Relaxed structures from a DFT study of the reaction Si2H6(g) → SiH3* + SiH3* (dissociative adsorption; the two halves go to neighbouring atoms of two dimers in one row) at whichever two nearby dimer atoms give the lowest path (bare Ge and bare Ge) on clean Si(001)-2×1, with its top layer of Ge

They can include metastable forms and reference structures, such as a clean host or a free molecule. Learned potentials proposed many of the starting structures, and made any amorphous part.

A slab (Ge16H38Si98), relaxed in r2SCAN+rVV10 with the first 64 atoms held:
152
Lattice="15.3748 0 0 0 15.3748 0 0 0 27.5" pbc="T T F"
H 1.922 0.789 6
H 5.766 0.789 6
H 9.609 0.789 6
H 13.453 0.789 6
H 1.922 3.055 6
H 5.766 3.055 6
H 9.609 3.055 6
H 13.453 3.055 6
H 1.922 4.633 6
H 5.766 4.633 6
H 9.609 4.633 6
H 13.453 4.633 6
H 1.922 6.899 6
H 5.766 6.899 6
H 9.609 6.899 6
H 13.453 6.899 6
H 1.922 8.476 6
H 5.766 8.476 6
H 9.609 8.476 6
H 13.453 8.476 6
H 1.922 10.742 6
H 5.766 10.742 6
H 9.609 10.742 6
H 13.453 10.742 6
H 1.922 12.32 6
H 5.766 12.32 6
H 9.609 12.32 6
H 13.453 12.32 6
H 1.922 14.586 6
H 5.766 14.586 6
H 9.609 14.586 6
H 13.453 14.586 6
Si 1.922 1.922 6.968
Si 5.766 1.922 6.968
Si 9.609 1.922 6.968
Si 13.453 1.922 6.968
Si 1.922 5.766 6.968
Si 5.766 5.766 6.968
Si 9.609 5.766 6.968
Si 13.453 5.766 6.968
Si 1.922 9.609 6.968
Si 5.766 9.609 6.968
Si 9.609 9.609 6.968
Si 13.453 9.609 6.968
Si 1.922 13.453 6.968
Si 5.766 13.453 6.968
Si 9.609 13.453 6.968
Si 13.453 13.453 6.968
Si 0 1.922 8.327
Si 3.844 1.922 8.327
Si 7.687 1.922 8.327
Si 11.531 1.922 8.327
Si 0 5.766 8.327
Si 3.844 5.766 8.327
Si 7.687 5.766 8.327
Si 11.531 5.766 8.327
Si 0 9.609 8.327
Si 3.844 9.609 8.327
Si 7.687 9.609 8.327
Si 11.531 9.609 8.327
Si 0 13.453 8.327
Si 3.844 13.453 8.327
Si 7.687 13.453 8.327
Si 11.531 13.453 8.327
Si 3.895 0 9.685
Si 7.676 0 9.687
Si 11.581 0 9.686
Si 15.359 0 9.687
Si 3.861 3.844 9.686
Si 7.638 3.842 9.685
Si 11.545 3.841 9.681
Si 15.328 3.843 9.683
Si 3.896 7.687 9.686
Si 7.665 7.687 9.679
Si 11.575 7.687 9.681
Si 15.362 7.687 9.685
Si 3.862 11.531 9.685
Si 7.638 11.533 9.684
Si 11.547 11.534 9.679
Si 15.329 11.532 9.683
Si 1.944 0 10.964
Si 9.635 -0.001 10.972
Si 1.902 3.844 10.964
Si 9.59 3.841 10.962
Si 1.946 7.688 10.967
Si 9.622 7.686 10.953
Si 1.903 11.53 10.964
Si 9.593 11.538 10.958
Si 5.791 0 11.121
Si 13.474 0 11.126
Si 5.745 3.848 11.126
Si 13.429 3.838 11.113
Si 5.788 7.687 11.127
Si 13.471 7.688 11.114
Si 5.745 11.527 11.125
Si 13.431 11.538 11.112
Si 1.921 1.922 12.3
Si 9.606 1.923 12.307
Si 1.922 5.764 12.303
Si 9.567 5.763 12.278
Si 1.925 9.61 12.305
Si 9.572 9.615 12.267
Si 1.921 13.452 12.299
Si 9.606 13.45 12.309
Si 5.764 1.922 12.516
Si 13.449 1.924 12.521
Si 5.781 5.765 12.53
Si 13.463 5.762 12.503
Si 5.782 9.609 12.527
Si 13.465 9.613 12.502
Si 5.764 13.453 12.517
Si 13.45 13.45 12.522
Si 11.439 5.8 13.731
Si 11.438 9.575 13.725
Si 3.768 1.795 13.794
Si 11.454 1.789 13.806
Si 0.073 2.05 13.795
Si 7.757 2.048 13.799
Si 0.074 5.632 13.796
Si 7.787 5.686 13.801
Si 3.774 5.896 13.792
Si 3.778 9.479 13.794
Si 0.075 9.738 13.795
Si 7.794 9.69 13.785
Si 0.074 13.32 13.794
Si 7.757 13.323 13.803
Si 3.767 13.582 13.792
Si 11.455 13.586 13.806
Ge 8.62 -0.001 14.609
Ge 2.909 3.848 14.605
Ge 10.529 3.803 14.628
Ge 0.931 7.685 14.604
Ge 2.913 11.528 14.606
Ge 10.532 11.571 14.629
Ge 0.934 15.373 14.603
Ge 8.282 7.694 15.014
Ge 10.782 7.689 15.044
Ge 3.315 0 15.407
Ge 11.004 0 15.414
Ge 0.524 3.841 15.411
Ge 8.159 3.857 15.399
Ge 3.313 7.687 15.407
Ge 0.528 11.53 15.41
Ge 8.159 11.508 15.397
H 13.338 7.643 16.919
Si 11.87 7.725 17.151
Si 7.521 7.807 17.267
H 6.177 8.438 17.307
H 7.443 6.447 17.858
H 11.564 8.99 17.864
H 11.444 6.569 17.981
H 8.465 8.625 18.07

A slab (Ge16H38Si98), relaxed in r2SCAN+rVV10 with the first 64 atoms held:
152
Lattice="15.3748 0 0 0 15.3748 0 0 0 27.5" pbc="T T F"
H 1.922 0.789 6
H 5.766 0.789 6
H 9.609 0.789 6
H 13.453 0.789 6
H 1.922 3.055 6
H 5.766 3.055 6
H 9.609 3.055 6
H 13.453 3.055 6
H 1.922 4.633 6
H 5.766 4.633 6
H 9.609 4.633 6
H 13.453 4.633 6
H 1.922 6.899 6
H 5.766 6.899 6
H 9.609 6.899 6
H 13.453 6.899 6
H 1.922 8.476 6
H 5.766 8.476 6
H 9.609 8.476 6
H 13.453 8.476 6
H 1.922 10.742 6
H 5.766 10.742 6
H 9.609 10.742 6
H 13.453 10.742 6
H 1.922 12.32 6
H 5.766 12.32 6
H 9.609 12.32 6
H 13.453 12.32 6
H 1.922 14.586 6
H 5.766 14.586 6
H 9.609 14.586 6
H 13.453 14.586 6
Si 1.922 1.922 6.968
Si 5.766 1.922 6.968
Si 9.609 1.922 6.968
Si 13.453 1.922 6.968
Si 1.922 5.766 6.968
Si 5.766 5.766 6.968
Si 9.609 5.766 6.968
Si 13.453 5.766 6.968
Si 1.922 9.609 6.968
Si 5.766 9.609 6.968
Si 9.609 9.609 6.968
Si 13.453 9.609 6.968
Si 1.922 13.453 6.968
Si 5.766 13.453 6.968
Si 9.609 13.453 6.968
Si 13.453 13.453 6.968
Si 0 1.922 8.327
Si 3.844 1.922 8.327
Si 7.687 1.922 8.327
Si 11.531 1.922 8.327
Si 0 5.766 8.327
Si 3.844 5.766 8.327
Si 7.687 5.766 8.327
Si 11.531 5.766 8.327
Si 0 9.609 8.327
Si 3.844 9.609 8.327
Si 7.687 9.609 8.327
Si 11.531 9.609 8.327
Si 0 13.453 8.327
Si 3.844 13.453 8.327
Si 7.687 13.453 8.327
Si 11.531 13.453 8.327
Si 3.884 0.003 9.677
Si 7.67 0.001 9.677
Si 15.356 0.001 9.682
Si 3.865 3.845 9.692
Si 7.643 3.844 9.691
Si 11.541 3.839 9.687
Si 15.324 3.844 9.684
Si 3.887 7.684 9.681
Si 7.668 7.687 9.684
Si 11.571 7.692 9.694
Si 15.356 7.687 9.685
Si 3.861 11.53 9.683
Si 7.653 11.531 9.684
Si 11.563 11.532 9.673
Si 15.328 11.531 9.684
Si 11.579 15.373 9.685
Si 1.939 0.003 10.962
Si 9.621 0.005 10.962
Si 1.9 3.847 10.964
Si 9.589 3.85 10.98
Si 1.941 7.684 10.964
Si 9.611 7.679 10.98
Si 1.904 11.529 10.965
Si 9.613 11.52 10.952
Si 5.78 0.019 11.1
Si 13.476 0.002 11.121
Si 13.428 3.845 11.115
Si 5.752 3.856 11.135
Si 5.779 7.667 11.111
Si 13.474 7.685 11.122
Si 5.755 11.523 11.11
Si 13.437 11.529 11.12
Si 1.922 1.923 12.299
Si 9.614 1.916 12.316
Si 1.922 5.766 12.307
Si 9.593 5.761 12.321
Si 1.922 9.607 12.302
Si 9.664 9.622 12.303
Si 9.68 13.442 12.271
Si 1.923 13.455 12.296
Si 5.766 1.923 12.52
Si 13.453 1.926 12.514
Si 13.437 5.76 12.514
Si 5.744 9.595 12.493
Si 13.441 9.605 12.516
Si 5.726 13.464 12.473
Si 13.458 13.457 12.513
Si 5.794 5.771 12.551
Si 7.752 9.473 13.737
Si 7.743 13.496 13.702
Si 3.768 1.799 13.792
Si 11.464 1.817 13.802
Si 0.073 2.051 13.792
Si 7.755 2.079 13.814
Si 0.06 5.631 13.786
Si 7.805 5.712 13.824
Si 3.777 5.901 13.797
Si 11.451 5.924 13.799
Si 3.768 9.467 13.799
Si 11.459 9.475 13.806
Si 0.066 9.735 13.781
Si 0.078 13.324 13.789
Si 3.763 13.591 13.796
Si 11.467 13.556 13.791
Ge 0.936 0.001 14.602
Ge 8.729 0.083 14.632
Ge 2.909 3.853 14.603
Ge 10.588 3.872 14.603
Ge 0.914 7.681 14.593
Ge 2.919 11.527 14.596
Ge 8.585 11.491 14.592
Ge 11.044 11.523 14.988
Ge 8.495 7.639 15.08
Ge 3.32 0.009 15.411
Ge 0.525 3.845 15.404
Ge 8.211 3.876 15.392
Ge 3.291 7.682 15.414
Ge 11.044 7.696 15.431
Ge 0.536 11.526 15.395
Ge 11.1 15.371 15.403
H 5.933 7.947 17.041
Si 7.415 7.954 17.174
Si 11.394 11.547 17.341
H 12.851 11.641 17.609
H 7.833 9.288 17.689
H 10.852 10.301 17.934
H 10.703 12.719 17.933
H 7.82 6.914 18.153

A slab (Ge16H38Si98), relaxed in r2SCAN+rVV10 with the first 64 atoms held:
152
Lattice="15.3748 0 0 0 15.3748 0 0 0 27.5" pbc="T T F"
H 1.922 0.789 6
H 5.766 0.789 6
H 9.609 0.789 6
H 13.453 0.789 6
H 1.922 3.055 6
H 5.766 3.055 6
H 9.609 3.055 6
H 13.453 3.055 6
H 1.922 4.633 6
H 5.766 4.633 6
H 9.609 4.633 6
H 13.453 4.633 6
H 1.922 6.899 6
H 5.766 6.899 6
H 9.609 6.899 6
H 13.453 6.899 6
H 1.922 8.476 6
H 5.766 8.476 6
H 9.609 8.476 6
H 13.453 8.476 6
H 1.922 10.742 6
H 5.766 10.742 6
H 9.609 10.742 6
H 13.453 10.742 6
H 1.922 12.32 6
H 5.766 12.32 6
H 9.609 12.32 6
H 13.453 12.32 6
H 1.922 14.586 6
H 5.766 14.586 6
H 9.609 14.586 6
H 13.453 14.586 6
Si 1.922 1.922 6.968
Si 5.766 1.922 6.968
Si 9.609 1.922 6.968
Si 13.453 1.922 6.968
Si 1.922 5.766 6.968
Si 5.766 5.766 6.968
Si 9.609 5.766 6.968
Si 13.453 5.766 6.968
Si 1.922 9.609 6.968
Si 5.766 9.609 6.968
Si 9.609 9.609 6.968
Si 13.453 9.609 6.968
Si 1.922 13.453 6.968
Si 5.766 13.453 6.968
Si 9.609 13.453 6.968
Si 13.453 13.453 6.968
Si 0 1.922 8.327
Si 3.844 1.922 8.327
Si 7.687 1.922 8.327
Si 11.531 1.922 8.327
Si 0 5.766 8.327
Si 3.844 5.766 8.327
Si 7.687 5.766 8.327
Si 11.531 5.766 8.327
Si 0 9.609 8.327
Si 3.844 9.609 8.327
Si 7.687 9.609 8.327
Si 11.531 9.609 8.327
Si 0 13.453 8.327
Si 3.844 13.453 8.327
Si 7.687 13.453 8.327
Si 11.531 13.453 8.327
Si 3.894 0 9.684
Si 7.677 0.004 9.687
Si 11.576 0 9.691
Si 15.353 -0.001 9.692
Si 3.862 3.843 9.682
Si 7.64 3.845 9.685
Si 11.549 3.843 9.678
Si 15.335 3.841 9.677
Si 3.891 7.687 9.683
Si 7.656 7.687 9.673
Si 11.567 7.687 9.684
Si 15.358 7.688 9.683
Si 3.863 11.532 9.685
Si 7.647 11.526 9.693
Si 11.551 11.532 9.683
Si 15.332 11.534 9.681
Si 1.905 3.841 10.962
Si 9.597 3.838 10.962
Si 1.94 7.689 10.965
Si 9.607 7.699 10.952
Si 1.903 11.534 10.964
Si 9.608 11.539 10.978
Si 1.943 15.371 10.964
Si 9.629 15.369 10.979
Si 5.743 3.842 11.121
Si 13.438 3.825 11.1
Si 5.782 7.69 11.12
Si 13.464 7.695 11.11
Si 5.745 11.533 11.121
Si 13.439 11.552 11.111
Si 5.79 15.373 11.115
Si 13.467 15.362 11.135
Si 1.922 1.921 12.299
Si 9.604 1.927 12.315
Si 1.92 5.764 12.296
Si 9.536 5.777 12.271
Si 1.923 9.612 12.301
Si 9.559 9.597 12.303
Si 1.92 13.452 12.308
Si 9.624 13.457 12.318
Si 5.765 1.917 12.513
Si 13.452 1.921 12.52
Si 5.76 5.762 12.513
Si 13.493 5.755 12.473
Si 5.778 9.613 12.515
Si 13.475 9.623 12.494
Si 5.781 13.457 12.514
Si 13.423 13.447 12.551
Si 11.475 5.725 13.7
Si 11.47 9.747 13.741
Si 3.771 1.791 13.792
Si 11.464 1.765 13.815
Si 0.076 2.044 13.792
Si 7.754 2.024 13.801
Si 0.081 5.627 13.796
Si 7.75 5.663 13.794
Si 3.766 5.894 13.788
Si 3.779 9.484 13.781
Si 7.762 9.742 13.802
Si 0.077 9.75 13.798
Si 0.065 13.317 13.798
Si 7.766 13.291 13.798
Si 11.411 13.507 13.82
Si 3.782 13.587 13.786
Ge 2.91 3.842 14.602
Ge 10.489 3.762 14.63
Ge 0.927 7.69 14.595
Ge 10.632 7.729 14.595
Ge 2.929 11.536 14.593
Ge 8.63 15.343 14.6
Ge 0.933 15.365 14.604
Ge 8.172 7.697 14.988
Ge 10.725 11.581 15.082
Ge 0.526 3.834 15.411
Ge 8.119 3.846 15.403
Ge 3.309 7.693 15.395
Ge 0.552 11.535 15.414
Ge 8.175 11.518 15.431
Ge 11.008 15.341 15.391
Ge 3.318 15.373 15.403
H 13.278 11.508 17.084
Si 11.804 11.334 17.187
Si 7.812 7.725 17.34
H 6.355 7.84 17.599
H 11.529 9.957 17.681
H 8.327 6.47 17.941
H 8.522 8.886 17.931
H 11.266 12.311 18.166
